Relaxed structures from a DFT study of an O vacancy in amorphous InGaZnO4 of low density (5.24 g/cm³)

They can include metastable forms and reference structures, such as a clean host or a free molecule. Learned potentials proposed many of the starting structures, and made any amorphous part.

A periodic cell (Ga24In24O95Zn24), relaxed in HSE06:
167
Lattice="13.4954 0 0 0 13.4954 0 0 0 13.4954" pbc="T T T"
O 9.979 9.524 0.03
O 9.81 1.583 0.217
Zn 11.766 1.598 0.212
O 4.734 11.109 0.189
O 2.066 12.681 0.231
O 4.571 1.049 0.29
Ga 6.003 7.826 0.309
In 9.031 13.177 0.381
O 12.795 10.367 0.532
O 13.051 0.14 0.725
Ga 0.73 5.978 0.706
O 2.522 6.343 0.72
O 2.026 9.636 0.748
O 6.102 6.031 0.778
Zn 8.565 2.857 0.86
O 0.691 4.134 0.985
Zn 2.398 3.236 1.108
Ga 11.069 10.513 1.065
O 10.727 12.29 1.115
Zn 1.309 0.701 1.234
Zn 8.912 8.284 1.161
Zn 3.041 11.207 1.183
In 5.902 12.468 1.159
O 4.081 3.807 1.482
O 4.634 8.066 1.558
Zn 0.37 9.181 1.576
In 4.267 5.835 1.838
O 13.376 7.142 1.833
O 7.895 12.26 1.816
O 12.008 1.919 2.24
O 10.099 7.316 2.32
In 4.567 1.94 2.365
Zn 13.18 3.427 2.446
O 2.276 1.707 2.577
Zn 11.635 6.3 2.577
In 11.91 13.237 2.608
O 8.866 3.111 2.708
O 5.122 0.017 2.804
O 11.553 4.423 2.923
O 8.398 9.246 2.95
O 11.172 9.978 2.882
O 6.057 10.83 2.909
Zn 4.797 9.318 3.015
Ga 7.9 10.981 3.137
O 6.061 3.134 3.161
Ga 10.537 2.533 3.264
O 3.386 10.852 3.258
O 10.169 0.664 3.466
O 0.351 9.674 3.516
Ga 10.028 8.676 3.553
O 4.238 5.75 3.848
Ga 12.539 10.956 3.793
Zn 0.48 7.561 3.856
Ga 7.615 2.762 4.018
In 4.889 12.032 4.209
O 0.413 3.544 4.276
O 2.241 7.91 4.315
Zn 2.13 9.871 4.397
O 12.481 6.556 4.516
O 8.938 11.7 4.49
In 1.915 2.268 4.584
Ga 8.967 0.039 4.678
O 3.927 2.591 4.819
In 5.213 4.251 4.806
O 5.033 8.582 4.869
O 7.646 1.222 4.981
In 12.135 4.411 4.981
O 10.584 3.016 5.061
O 10.3 8.322 5.31
In 3.718 7.035 5.419
O 7.194 3.928 5.461
O 12.195 11.016 5.611
O 6.321 11.138 5.604
Zn 10.372 11.562 5.921
Ga 6.199 9.354 5.993
O 4.334 12.963 6.007
O 2.036 1.036 6.259
Zn 4.25 1.391 6.286
O 2.07 10.63 6.278
In 11.879 7.263 6.395
O 9.858 13.437 6.368
O 4.677 5.446 6.502
Zn 10.46 1.821 6.6
O 7.562 8.371 6.758
Ga 9.328 8.772 6.796
Zn 2.494 12.555 6.799
O 12.051 5.206 6.91
O 13.453 8.435 6.992
O 12.24 2.214 7.174
In 0.046 10.617 7.154
In 7.275 3 7.26
O 2.932 7.733 7.266
O 9.636 10.476 7.37
In 5.691 11.922 7.409
In 0.552 1.312 7.722
O 5.416 2.061 7.667
O 5.46 9.687 7.735
In 3.376 9.728 7.798
O 0.979 3.446 7.884
O 10.5 7.815 7.875
O 0.788 12.621 7.86
O 8.904 2.03 8.018
Ga 12.68 3.842 7.951
Zn 8.78 13.456 8.038
Ga 1.282 7.753 8.057
Ga 5.054 5.361 8.281
O 3.755 11.807 8.358
Zn 6.774 8.054 8.541
O 6.921 13.099 8.46
O 6.767 4.595 8.604
O 12.347 10.916 8.836
O 1.64 9.386 8.978
Ga 10.529 10.793 8.965
Zn 1.803 4.593 9.134
O 0.827 6.356 9.136
O 5.354 6.965 9.172
O 3.751 4.533 9.272
O 9.936 12.487 9.304
In 5.68 1.104 9.461
O 8.356 7.183 9.501
O 13.364 1.06 9.669
O 12.166 3.794 9.72
Ga 10.098 7.808 9.669
Ga 7.792 5.455 9.934
In 0.081 12.458 9.893
Zn 8.918 2.391 10.054
O 9.178 4.316 10.25
Ga 3.65 12.098 10.195
O 9.91 9.552 10.251
Zn 10.885 5.018 10.37
O 11.43 6.836 10.542
Ga 12.173 2.104 10.555
O 10.474 1.416 10.686
O 7.249 1.602 10.685
O 5.173 13.003 10.739
O 2.32 13.242 10.653
Ga 1.84 9.702 10.814
O 3.583 10.361 10.839
Ga 3.675 3.825 10.995
Zn 5.177 6.67 11.045
In 0.037 6.835 10.976
Ga 10.458 13.08 10.963
O 4.408 2.129 11.102
O 1.826 3.966 11.072
O 6.897 10.566 11.258
O 0.713 11.017 11.266
Zn 7.063 12.49 11.328
O 6.977 5.859 11.513
O 12.168 12.728 11.497
O 1.559 8.101 11.671
In 8.701 10.001 12.01
Zn 5.184 10.177 12.038
O 9.14 12.215 11.955
O 4.561 5.001 12.063
O 12.564 2.678 12.27
O 4.823 8.13 12.326
In 3.052 0.656 12.353
In 6.081 1.694 12.463
Ga 0.651 3.586 12.463
O 0.032 5.549 12.53
Ga 6.249 4.87 12.873
In 0.066 11.977 13.015
O 7.021 13.449 13.1
O 1.756 2.112 13.151
O 7.042 3.306 13.324
In 2.999 8.148 13.368
O 7.544 8.589 13.391
